Relaxed structures from a DFT study of CH2CN adsorbed on Si-terminated TaSi2(10-12)

They can include metastable forms and reference structures, such as a clean host or a free molecule. Learned potentials proposed many of the starting structures, and made any amorphous part.

A slab (C2H2NSi60Ta27), relaxed in rev-vdW-DF2 with the first 45 atoms held:
92
Lattice="14.3049 0 0 -4.6427 10.6756 0 0 0 25" pbc="T T F"
Si 10.787 1.638 6
Si 6.519 2.264 6.038
Si -0.298 5.197 6
Si 9.74 5.822 6.038
Si 2.923 8.755 6
Si -1.344 9.381 6.038
Si 13.721 0.529 6.488
Si 2.636 4.087 6.488
Si 5.857 7.646 6.488
Ta 8.317 0.564 6.88
Si 4.068 1.101 6.86
Ta 11.538 4.123 6.88
Si 7.289 4.66 6.86
Ta 0.454 7.681 6.88
Si 10.509 8.218 6.86
Ta 0.257 3.004 7.31
Ta 3.478 6.563 7.31
Ta 6.698 10.121 7.31
Ta 1.67 0.107 7.74
Ta 4.891 3.665 7.74
Ta 8.112 7.224 7.74
Si 9.069 3.049 7.759
Si -2.015 6.607 7.759
Si 1.205 10.166 7.759
Si 12.182 1.921 8.132
Si 1.098 5.48 8.132
Si 4.319 9.038 8.132
Si 6.761 2.045 8.581
Si 2.493 2.671 8.62
Si 9.981 5.604 8.581
Si 5.714 6.229 8.62
Si -1.103 9.162 8.581
Si 8.935 9.788 8.62
Si 9.695 0.936 9.069
Si -1.389 4.494 9.069
Si 1.831 8.053 9.069
Si 0.042 1.508 9.442
Si 3.263 5.067 9.442
Si 6.483 8.625 9.442
Ta 4.291 0.971 9.461
Ta 7.512 4.53 9.461
Ta 10.733 8.088 9.461
Ta 10.536 3.411 9.891
Ta -0.548 6.97 9.891
Ta 2.672 10.528 9.891
Ta 11.948 0.516 10.295
Si 5.049 3.433 10.328
Ta 0.872 4.075 10.335
Si 8.277 7.001 10.319
Ta 4.082 7.627 10.295
Si -2.823 10.558 10.313
Si 8.204 2.306 10.675
Si 11.404 5.885 10.704
Si 0.319 9.438 10.688
Si 2.739 2.447 11.185
Si 12.784 3.089 11.174
Si 5.931 6.027 11.211
Si 1.694 6.638 11.172
Si 4.905 10.198 11.164
Si 9.139 9.572 11.258
Si 5.66 1.326 11.681
Si 8.889 4.892 11.716
Si -2.22 8.467 11.718
Ta 0.268 1.393 12.022
Ta 3.534 4.953 12.038
Ta 6.714 8.537 12.025
Si 10.413 1.921 12.202
Si -0.687 5.495 12.184
Si 2.528 9.048 12.221
Ta 3.332 0.206 12.382
Ta 6.542 3.798 12.44
Ta 9.773 7.347 12.404
Ta 7.905 0.938 12.842
Ta 0.055 8.025 12.822
Si 12.201 0.291 12.933
Ta 11.138 4.474 12.857
Si 4.315 7.416 12.935
Si 1.223 3.762 13.027
Si 7.411 6.273 13.149
Si -3.721 9.779 13.246
Si 3.383 2.551 13.533
Si 12.828 2.688 13.576
Si 8.911 3.286 13.633
N 4.636 3.88 13.586
Si 1.631 6.158 13.587
Si -2.199 6.868 13.623
Si 4.932 9.81 13.576
Si 1.009 10.435 13.629
C 5.634 4.4 14.371
C 5.681 4.795 15.65
H 6.609 5.165 16.085
H 4.799 4.728 16.294

A slab (C2H2NSi60Ta27), relaxed in rev-vdW-DF2 with the first 45 atoms held:
92
Lattice="14.3049 0 0 -4.6427 10.6756 0 0 0 25" pbc="T T F"
Si 10.787 1.638 6
Si 6.519 2.264 6.038
Si -0.298 5.197 6
Si 9.74 5.822 6.038
Si 2.923 8.755 6
Si -1.344 9.381 6.038
Si 13.721 0.529 6.488
Si 2.636 4.087 6.488
Si 5.857 7.646 6.488
Ta 8.317 0.564 6.88
Si 4.068 1.101 6.86
Ta 11.538 4.123 6.88
Si 7.289 4.66 6.86
Ta 0.454 7.681 6.88
Si 10.509 8.218 6.86
Ta 0.257 3.004 7.31
Ta 3.478 6.563 7.31
Ta 6.698 10.121 7.31
Ta 1.67 0.107 7.74
Ta 4.891 3.665 7.74
Ta 8.112 7.224 7.74
Si 9.069 3.049 7.759
Si -2.015 6.607 7.759
Si 1.205 10.166 7.759
Si 12.182 1.921 8.132
Si 1.098 5.48 8.132
Si 4.319 9.038 8.132
Si 6.761 2.045 8.581
Si 2.493 2.671 8.62
Si 9.981 5.604 8.581
Si 5.714 6.229 8.62
Si -1.103 9.162 8.581
Si 8.935 9.788 8.62
Si 9.695 0.936 9.069
Si -1.389 4.494 9.069
Si 1.831 8.053 9.069
Si 0.042 1.508 9.442
Si 3.263 5.067 9.442
Si 6.483 8.625 9.442
Ta 4.291 0.971 9.461
Ta 7.512 4.53 9.461
Ta 10.733 8.088 9.461
Ta 10.536 3.411 9.891
Ta -0.548 6.97 9.891
Ta 2.672 10.528 9.891
Ta 11.959 0.52 10.34
Si 5.049 3.442 10.31
Ta 0.874 4.084 10.299
Si 8.263 6.999 10.297
Ta 4.082 7.63 10.293
Si -2.81 10.571 10.314
Si 8.176 2.324 10.697
Si 11.4 5.863 10.675
Si 0.317 9.44 10.694
Si 1.694 6.643 11.149
Si 12.768 3.059 11.207
Si 4.904 10.199 11.171
Si 2.7 2.453 11.253
Si 5.901 5.985 11.254
Si 9.134 9.58 11.326
Si 5.634 1.364 11.716
Si 8.857 4.892 11.731
Si -2.189 8.43 11.664
Ta 3.483 4.962 12.03
Ta 6.681 8.473 11.987
Ta 0.311 1.431 12.091
Si -0.724 5.579 12.133
Si 2.511 9.059 12.186
Si 10.399 1.95 12.274
Ta 9.772 7.305 12.339
Ta 3.318 0.211 12.389
Ta 6.535 3.773 12.393
Ta 7.894 0.917 12.833
Ta 11.143 4.498 12.826
Ta 0.032 8.063 12.849
Si 1.079 4.072 12.918
Si 4.321 7.429 12.926
Si 11.881 0.124 13.013
Si 4.118 2.649 13.25
Si 7.363 6.218 13.23
Si -3.633 9.74 13.304
Si 1.848 6.433 13.573
Si -2.257 6.906 13.644
Si 4.918 9.778 13.599
Si 0.997 10.452 13.624
Si -1.079 3.249 13.726
Si 8.865 3.314 13.655
C 13.403 0.431 14.092
N -0.43 1.699 14.156
C 9.501 10.056 14.839
H 8.912 9.17 15.099
H -4.254 10.46 15.7

A slab (C2H2NSi60Ta27), relaxed in rev-vdW-DF2 with the first 45 atoms held:
92
Lattice="14.3049 0 0 -4.6427 10.6756 0 0 0 25" pbc="T T F"
Si 10.787 1.638 6
Si 6.519 2.264 6.038
Si -0.298 5.197 6
Si 9.74 5.822 6.038
Si 2.923 8.755 6
Si -1.344 9.381 6.038
Si 13.721 0.529 6.488
Si 2.636 4.087 6.488
Si 5.857 7.646 6.488
Ta 8.317 0.564 6.88
Si 4.068 1.101 6.86
Ta 11.538 4.123 6.88
Si 7.289 4.66 6.86
Ta 0.454 7.681 6.88
Si 10.509 8.218 6.86
Ta 0.257 3.004 7.31
Ta 3.478 6.563 7.31
Ta 6.698 10.121 7.31
Ta 1.67 0.107 7.74
Ta 4.891 3.665 7.74
Ta 8.112 7.224 7.74
Si 9.069 3.049 7.759
Si -2.015 6.607 7.759
Si 1.205 10.166 7.759
Si 12.182 1.921 8.132
Si 1.098 5.48 8.132
Si 4.319 9.038 8.132
Si 6.761 2.045 8.581
Si 2.493 2.671 8.62
Si 9.981 5.604 8.581
Si 5.714 6.229 8.62
Si -1.103 9.162 8.581
Si 8.935 9.788 8.62
Si 9.695 0.936 9.069
Si -1.389 4.494 9.069
Si 1.831 8.053 9.069
Si 0.042 1.508 9.442
Si 3.263 5.067 9.442
Si 6.483 8.625 9.442
Ta 4.291 0.971 9.461
Ta 7.512 4.53 9.461
Ta 10.733 8.088 9.461
Ta 10.536 3.411 9.891
Ta -0.548 6.97 9.891
Ta 2.672 10.528 9.891
Ta 11.951 0.507 10.325
Si 5.061 3.452 10.319
Ta 0.867 4.064 10.293
Si 8.257 7.005 10.304
Ta 4.08 7.628 10.285
Si -2.832 10.549 10.338
Si 8.172 2.319 10.696
Si 11.411 5.866 10.681
Si 0.341 9.416 10.665
Si 9.215 9.575 11.147
Si 2.767 2.501 11.227
Si 12.798 3.039 11.173
Si 5.93 6.026 11.248
Si 1.676 6.638 11.152
Si 4.912 10.192 11.17
Si 8.866 4.903 11.717
Si -2.229 8.445 11.703
Si 5.621 1.359 11.781
Ta 3.504 5.015 12.006
Ta 6.746 8.525 12.045
Ta 0.366 1.349 12.156
Si 10.359 1.956 12.168
Si -0.722 5.501 12.193
Si 2.551 9.043 12.182
Ta 3.337 0.221 12.383
Ta 6.548 3.793 12.393
Ta 9.747 7.279 12.369
Ta 7.905 0.918 12.849
Ta 11.142 4.454 12.818
Ta 0.04 8.045 12.833
Si 1.063 3.95 12.913
Si 4.367 7.445 12.917
Si 12.135 0.319 13.002
Si 4.207 2.866 13.309
Si 7.341 6.181 13.265
Si 9.262 9.466 13.543
Si 12.78 2.666 13.619
Si 8.873 3.315 13.625
Si 1.793 6.33 13.577
Si -2.221 6.857 13.628
Si 4.997 9.868 13.588
Si 1.047 10.362 13.632
N 1.718 0.953 13.689
C 2.849 1.167 14.248
C 3.447 2.215 15.046
H 4.321 1.892 15.627
H 2.785 2.889 15.609

A slab (C2H2NSi60Ta27), relaxed in rev-vdW-DF2 with the first 45 atoms held:
92
Lattice="14.3049 0 0 -4.6427 10.6756 0 0 0 25" pbc="T T F"
Si 10.787 1.638 6
Si 6.519 2.264 6.038
Si -0.298 5.197 6
Si 9.74 5.822 6.038
Si 2.923 8.755 6
Si -1.344 9.381 6.038
Si 13.721 0.529 6.488
Si 2.636 4.087 6.488
Si 5.857 7.646 6.488
Ta 8.317 0.564 6.88
Si 4.068 1.101 6.86
Ta 11.538 4.123 6.88
Si 7.289 4.66 6.86
Ta 0.454 7.681 6.88
Si 10.509 8.218 6.86
Ta 0.257 3.004 7.31
Ta 3.478 6.563 7.31
Ta 6.698 10.121 7.31
Ta 1.67 0.107 7.74
Ta 4.891 3.665 7.74
Ta 8.112 7.224 7.74
Si 9.069 3.049 7.759
Si -2.015 6.607 7.759
Si 1.205 10.166 7.759
Si 12.182 1.921 8.132
Si 1.098 5.48 8.132
Si 4.319 9.038 8.132
Si 6.761 2.045 8.581
Si 2.493 2.671 8.62
Si 9.981 5.604 8.581
Si 5.714 6.229 8.62
Si -1.103 9.162 8.581
Si 8.935 9.788 8.62
Si 9.695 0.936 9.069
Si -1.389 4.494 9.069
Si 1.831 8.053 9.069
Si 0.042 1.508 9.442
Si 3.263 5.067 9.442
Si 6.483 8.625 9.442
Ta 4.291 0.971 9.461
Ta 7.512 4.53 9.461
Ta 10.733 8.088 9.461
Ta 10.536 3.411 9.891
Ta -0.548 6.97 9.891
Ta 2.672 10.528 9.891
Ta 11.942 0.52 10.294
Si 5.04 3.444 10.317
Ta 0.869 4.062 10.3
Si 8.25 6.994 10.293
Ta 4.079 7.631 10.298
Si -2.804 10.571 10.341
Si 8.177 2.328 10.69
Si 11.408 5.872 10.71
Si 0.318 9.446 10.714
Si 12.78 3.07 11.18
Si 1.678 6.623 11.179
Si 9.127 9.579 11.213
Si 4.915 10.192 11.155
Si 2.693 2.427 11.279
Si 5.911 6.011 11.265
Si -2.207 8.464 11.595
Si 5.658 1.348 11.701
Si 8.875 4.911 11.717
Ta 0.285 1.381 12.04
Ta 3.486 4.965 12.03
Ta 6.733 8.52 12.015
Si 10.409 1.928 12.221
Si 2.538 9.036 12.185
Si -0.717 5.527 12.266
Ta 9.729 7.365 12.345
Ta 6.553 3.782 12.389
Ta 3.333 0.215 12.518
Ta 7.931 0.912 12.826
Si 12.189 0.263 12.942
Si 1.101 3.819 12.94
Ta 11.139 4.462 12.85
Si 4.335 7.407 12.934
Ta 0.008 8.08 12.902
Si 4.205 2.706 13.207
Si 7.385 6.219 13.23
Si -3.696 9.724 13.304
Si 12.763 2.635 13.589
Si 8.871 3.317 13.631
Si 1.7 6.249 13.595
Si 4.96 9.798 13.563
Si 1.097 10.474 13.617
Si -2.408 6.891 13.668
N -1.483 8.223 14.437
C -2.129 9.465 14.426
C -1.649 10.623 15.038
H 2.309 0.782 15.187
H -0.779 10.586 15.7

A slab (C2H2NSi60Ta27), relaxed in rev-vdW-DF2 with the first 45 atoms held:
92
Lattice="14.3049 0 0 -4.6427 10.6756 0 0 0 25" pbc="T T F"
Si 10.787 1.638 6
Si 6.519 2.264 6.038
Si -0.298 5.197 6
Si 9.74 5.822 6.038
Si 2.923 8.755 6
Si -1.344 9.381 6.038
Si 13.721 0.529 6.488
Si 2.636 4.087 6.488
Si 5.857 7.646 6.488
Ta 8.317 0.564 6.88
Si 4.068 1.101 6.86
Ta 11.538 4.123 6.88
Si 7.289 4.66 6.86
Ta 0.454 7.681 6.88
Si 10.509 8.218 6.86
Ta 0.257 3.004 7.31
Ta 3.478 6.563 7.31
Ta 6.698 10.121 7.31
Ta 1.67 0.107 7.74
Ta 4.891 3.665 7.74
Ta 8.112 7.224 7.74
Si 9.069 3.049 7.759
Si -2.015 6.607 7.759
Si 1.205 10.166 7.759
Si 12.182 1.921 8.132
Si 1.098 5.48 8.132
Si 4.319 9.038 8.132
Si 6.761 2.045 8.581
Si 2.493 2.671 8.62
Si 9.981 5.604 8.581
Si 5.714 6.229 8.62
Si -1.103 9.162 8.581
Si 8.935 9.788 8.62
Si 9.695 0.936 9.069
Si -1.389 4.494 9.069
Si 1.831 8.053 9.069
Si 0.042 1.508 9.442
Si 3.263 5.067 9.442
Si 6.483 8.625 9.442
Ta 4.291 0.971 9.461
Ta 7.512 4.53 9.461
Ta 10.733 8.088 9.461
Ta 10.536 3.411 9.891
Ta -0.548 6.97 9.891
Ta 2.672 10.528 9.891
Ta 11.951 0.505 10.299
Si 5.03 3.436 10.294
Ta 0.857 4.069 10.294
Si 8.289 7.015 10.323
Ta 4.085 7.628 10.329
Si -2.817 10.559 10.311
Si 8.191 2.312 10.686
Si 11.419 5.865 10.682
Si 0.321 9.438 10.697
Si 2.694 2.457 11.249
Si 12.761 3.071 11.161
Si 5.98 6.019 11.169
Si 1.697 6.624 11.166
Si 9.183 9.602 11.216
Si 4.914 10.179 11.168
Si 5.641 1.332 11.717
Si 8.869 4.883 11.693
Si -2.195 8.462 11.696
Ta 0.278 1.421 12.028
Ta 3.521 4.951 12.052
Ta 6.792 8.498 12.072
Si 10.372 1.957 12.232
Si -0.686 5.491 12.215
Si 2.516 9.064 12.185
Ta 6.506 3.733 12.348
Ta 3.32 0.224 12.384
Ta 9.725 7.391 12.454
Ta 7.92 0.903 12.822
Ta 11.112 4.499 12.847
Ta 0.049 8.029 12.844
Si 12.153 0.356 12.927
Si 1.129 3.867 12.93
Si 4.36 7.413 12.995
Si 4.123 2.619 13.237
Si -3.632 9.826 13.211
N 8.027 7.587 13.539
Si 12.842 2.757 13.579
Si 8.815 3.352 13.632
Si 6.166 5.91 13.607
Si 1.79 6.315 13.58
Si -2.224 6.893 13.627
Si 4.93 9.782 13.604
Si 1.009 10.427 13.629
C 7.436 6.935 14.603
C 7.695 7.039 15.915
H 8.452 7.739 16.28
H 7.146 6.442 16.642
